Relaxed surfaces of NaYMnO4 (Pbcm)

Miller indices refer to the conventional cell with roughly a = 11.8 Å, b = 5.3 Å, c = 5.3 Å. A slab's termination, or an adsorbate's site, needn't be the most stable one. Unless it was free, the lattice is the bulk crystal's, which may come from another functional.

A (100) slab (4 Mn, 4 Na, 16 O and 4 Y atoms, net moment 12 μB), relaxed in r2SCAN:
28
Lattice="5.1541 0 0 0 5.2236 0 0 0 25.2672" pbc="T T F"
Na 1.289 0.003 7.714
O 3.866 0.132 7.746
O 1.289 2.48 7.746
Na 3.866 2.609 7.714
Mn 3.866 0.021 9.454
Mn 1.289 2.59 9.454
O 0 3.918 9.699
O 2.577 3.918 9.699
O 0 1.306 9.917
O 2.577 1.306 9.917
Y 3.866 2.704 11.296
Y 1.289 5.131 11.296
O 1.289 2.835 11.782
O 3.866 5 11.782
O 1.289 0.223 13.486
O 3.866 2.388 13.486
Y 3.866 0.092 13.971
Y 1.289 2.519 13.971
O 0 3.918 15.351
O 2.577 3.918 15.351
O 0 1.306 15.568
O 2.577 1.306 15.568
Mn 3.866 2.633 15.813
Mn 1.289 5.202 15.813
O 3.866 2.743 17.521
O 1.289 5.092 17.521
Na 1.289 2.615 17.553
Na 3.866 5.221 17.553

A (111) slab (12 Mn, 12 Na, 48 O and 12 Y atoms, net moment 36 μB), relaxed in r2SCAN:
84
Lattice="7.3383 0 0 -3.6201 12.6826 0 0 0 25.7742" pbc="T T F"
O -0.994 8.953 7.765
O 2.675 8.951 7.765
Na -1.027 3.962 8.423
Na 2.641 3.961 8.429
Y -2.828 10.009 8.453
Y 0.841 10.009 8.453
O -0.998 6.142 8.845
O 2.672 6.141 8.847
O 2.636 1.322 9.078
O 6.306 1.319 9.073
O -2.82 12.059 9.171
O 0.848 12.058 9.172
Mn -0.995 7.78 9.262
Mn 2.674 7.78 9.262
Mn 0.802 1.507 9.375
Mn 4.473 1.509 9.374
O 0.804 3.247 9.463
O 4.477 3.247 9.46
O 0.841 8.081 9.51
O 4.51 8.081 9.509
O -0.99 9.962 10.211
O 2.681 9.961 10.21
Na 0.826 5.539 10.424
Na 4.497 5.536 10.424
Y -0.985 12.129 10.649
Y 2.683 12.128 10.651
O 0.797 1.038 11.105
O 4.472 1.041 11.105
O -0.996 7.532 11.176
O 2.676 7.533 11.176
Na 6.314 2.809 11.745
Y 0.841 8.989 11.704
Y 4.51 8.99 11.703
Na 2.643 2.808 11.751
O -1.002 5.012 12.216
O 2.671 5.011 12.216
O -2.826 11.163 12.334
O 0.848 11.164 12.333
Mn -0.997 6.641 12.749
Mn 2.672 6.641 12.749
O 2.634 0.417 12.832
O 6.304 0.419 12.836
O 0.838 6.957 12.938
O 4.508 6.959 12.942
Mn 0.801 0.735 13.026
Mn 4.47 0.735 13.025
O -0.99 8.895 13.441
O 2.674 8.894 13.442
O 0.805 2.364 13.558
O 4.471 2.365 13.558
Na 0.828 4.567 14.029
Na 4.498 4.568 14.024
Y -0.988 11.069 14.071
Y 2.681 11.069 14.07
O -2.821 12.526 14.598
O 0.846 12.526 14.598
O -0.994 6.338 14.669
O 2.67 6.335 14.669
Y 0.839 7.931 15.123
Y 4.507 7.929 15.125
Na 2.645 1.84 15.35
Na 6.316 1.837 15.351
O -2.826 10.097 15.563
O 0.841 10.098 15.564
O -1 4.129 16.312
O 2.665 4.129 16.314
O -0.988 11.977 16.266
O 2.681 11.978 16.264
Mn -0.998 5.869 16.399
Mn 2.669 5.867 16.4
Mn -2.822 12.279 16.512
Mn 0.847 12.279 16.512
O -0.997 7.999 16.603
O 2.673 8 16.603
O 0.836 6.057 16.701
O 4.505 6.054 16.696
O 0.801 1.235 16.929
O 4.47 1.235 16.928
Na 4.501 3.415 17.345
Y -0.989 10.05 17.322
Y 2.681 10.05 17.321
Na 0.831 3.414 17.351
O -2.823 11.106 18.01
O 0.847 11.107 18.009

A (111) slab (12 Mn, 12 Na, 48 O and 12 Y atoms, net moment 36 μB), relaxed in r2SCAN:
84
Lattice="7.3383 0 0 -3.6201 12.6826 0 0 0 26.0283" pbc="T T F"
O 2.664 2.347 7.579
O 6.334 2.345 7.58
Mn 0.831 2.766 7.91
Mn 4.499 2.767 7.91
O 0.834 4.31 8.512
O 4.504 4.311 8.51
O -0.962 10.984 8.799
O 2.707 10.985 8.8
Na 0.856 6.515 9.21
Na 4.526 6.515 9.209
Y 2.662 0.311 9.261
Y 6.331 0.313 9.259
O 0.829 1.674 9.31
O 4.496 1.675 9.31
O -0.969 8.445 9.444
O 2.699 8.446 9.444
Y -2.798 10.028 9.804
Y 0.872 10.028 9.804
Na -0.998 3.938 10.2
Na 2.671 3.937 10.2
O -0.977 6.09 10.75
O 2.694 6.09 10.749
O -2.795 12.19 10.684
O 0.874 12.191 10.684
Mn -0.972 7.788 11.1
Mn 2.698 7.788 11.1
O 0.864 8.118 11.247
O 4.533 8.121 11.246
O 2.661 1.369 11.254
O 6.331 1.37 11.25
Mn 0.828 1.638 11.373
Mn 4.497 1.638 11.373
O 0.831 3.316 11.739
O 4.499 3.316 11.74
O -0.967 9.945 11.954
O 2.7 9.945 11.954
Na 0.85 5.548 12.427
Na 4.519 5.55 12.428
Y -0.962 12.049 12.649
Y 2.706 12.049 12.647
O 0.823 0.853 12.975
O 4.496 0.853 12.975
O -0.974 7.585 13.053
O 2.699 7.584 13.053
Y 0.864 9.071 13.379
Y 4.534 9.071 13.381
Na 2.672 2.889 13.602
Na 6.341 2.887 13.6
O -2.798 11.175 14.075
O 0.869 11.175 14.074
O -0.977 5.122 14.288
O 2.69 5.122 14.289
Mn -0.975 6.799 14.655
Mn 2.694 6.799 14.655
O 2.658 0.32 14.781
O 6.327 0.317 14.782
O 0.86 7.069 14.774
O 4.53 7.067 14.778
Mn 0.824 0.649 14.928
Mn 4.494 0.649 14.928
O 0.828 2.347 15.28
O 4.499 2.347 15.279
O -0.972 8.929 15.345
O 2.697 8.929 15.344
Na 0.851 4.5 15.829
Na 4.52 4.5 15.829
Y -0.97 11.092 16.224
Y 2.7 11.092 16.224
O -2.797 12.674 16.585
O 0.871 12.675 16.585
O -0.975 6.762 16.718
O 2.693 6.763 16.718
Na 2.665 1.922 16.818
Na 6.334 1.922 16.819
Y 0.86 8.127 16.767
Y 4.529 8.125 16.769
O -2.805 10.135 17.229
O 0.863 10.136 17.229
O -0.982 4.126 17.518
O 2.688 4.127 17.516
Mn -0.977 5.67 18.119
Mn 2.691 5.671 18.118
O 0.858 6.09 18.45
O 4.526 6.092 18.448

A (211) slab (16 Mn, 16 Na, 64 O and 16 Y atoms, net moment 48 μB), relaxed in r2SCAN:
112
Lattice="7.3383 0 0 0.0982 14.1856 0 0 0 28.2778" pbc="T T F"
O 1.062 12.505 8.003
O 6.269 0.105 8.199
O 2.853 0.09 8.349
Na 6.374 2.758 8.306
Na 2.752 2.854 8.403
Mn 0.882 0.182 8.541
O 6.312 9.957 8.631
O 6.326 7.283 8.679
Mn 4.585 0.351 8.794
O 2.708 7.833 8.906
O 0.892 1.878 9.055
O 2.746 4.894 9.208
Y 6.698 11.924 9.244
Y 0.637 8.658 9.443
O 6.303 4.577 9.462
Y 4.735 8.694 9.529
Y 2.642 12.115 9.489
O 4.578 1.869 9.552
O 4.711 13.122 9.875
Mn 6.342 6.152 10.025
Mn 2.7 6.36 10.036
O 0.84 6.537 10.301
O 0.9 13.577 10.268
O 4.539 6.583 10.401
O 1.172 10.696 10.407
O 4.189 10.632 10.619
Na 0.885 3.813 10.718
Na 4.503 3.863 10.887
O 6.465 8.389 11.221
Na 6.458 0.984 11.27
Na 2.604 0.88 11.366
O 6.436 12.152 11.568
O 2.657 8.094 11.674
O 2.737 12.607 11.72
O 2.641 5.499 11.837
Mn 4.628 12.588 11.79
Mn 0.861 12.694 11.94
O 6.358 5.685 11.954
Y 2.751 10.143 12.344
O 2.506 2.847 12.431
O 6.486 2.951 12.374
O 4.785 14.125 12.538
Y 0.904 6.908 12.59
Y 6.379 10.047 12.62
Y 4.444 6.857 12.71
O 0.715 14.059 12.949
O 0.92 11.323 13.179
O 4.547 11.449 13.207
Mn 2.621 4.357 13.259
Mn 6.358 4.417 13.278
O 4.483 4.492 13.365
O 0.826 4.788 13.58
O 4.743 8.852 13.721
Na 4.56 1.885 13.829
Na 0.787 1.936 13.936
O 0.634 8.718 13.877
Na 2.734 13.151 14.342
O 2.888 6.368 14.4
Na 6.3 13.202 14.449
O 6.117 6.235 14.557
O 2.696 10.299 14.698
O 6.377 10.595 14.913
Mn 0.901 10.73 15.019
Mn 4.502 10.67 15
O 6.313 3.638 15.07
O 2.602 3.764 15.099
O 2.807 1.028 15.329
Y 6.417 8.229 15.568
O 6.075 0.961 15.74
Y 4.481 5.039 15.658
Y 2.618 8.179 15.687
O 1.016 12.24 15.846
Y 0.771 4.943 15.934
O 4.374 12.136 15.904
Mn 2.661 2.393 16.338
O 4.502 9.402 16.324
O 0.881 9.587 16.441
Mn 6.232 2.499 16.488
O 0.785 2.48 16.558
O 0.865 6.993 16.604
O 4.425 2.935 16.71
Na 0.82 0.021 16.912
Na 4.402 14.102 17.008
O 4.395 6.698 17.057
Na 6.357 11.224 17.391
Na 2.637 11.274 17.56
O 6.671 4.455 17.659
O 2.349 4.391 17.871
O 6.321 8.504 17.877
O 2.622 1.51 18.01
O 2.682 8.55 17.977
Mn 0.822 8.727 18.242
Mn 4.518 8.935 18.253
O 6.149 1.965 18.403
Y 6.125 6.393 18.748
O 6.282 13.218 18.726
Y 0.88 2.972 18.789
Y 2.884 6.428 18.835
O 4.557 10.509 18.816
Y 4.162 3.163 19.034
O 0.775 10.193 19.07
O 2.63 13.209 19.223
O 0.814 7.254 19.372
Mn 6.177 0.55 19.484
O 4.548 5.13 19.647
O 4.534 7.804 19.599
Mn 2.542 0.719 19.737
O 0.571 0.811 19.929
Na 0.77 12.233 19.875
Na 4.486 12.329 19.972
O 4.493 0.796 20.079
O 2.46 2.582 20.275
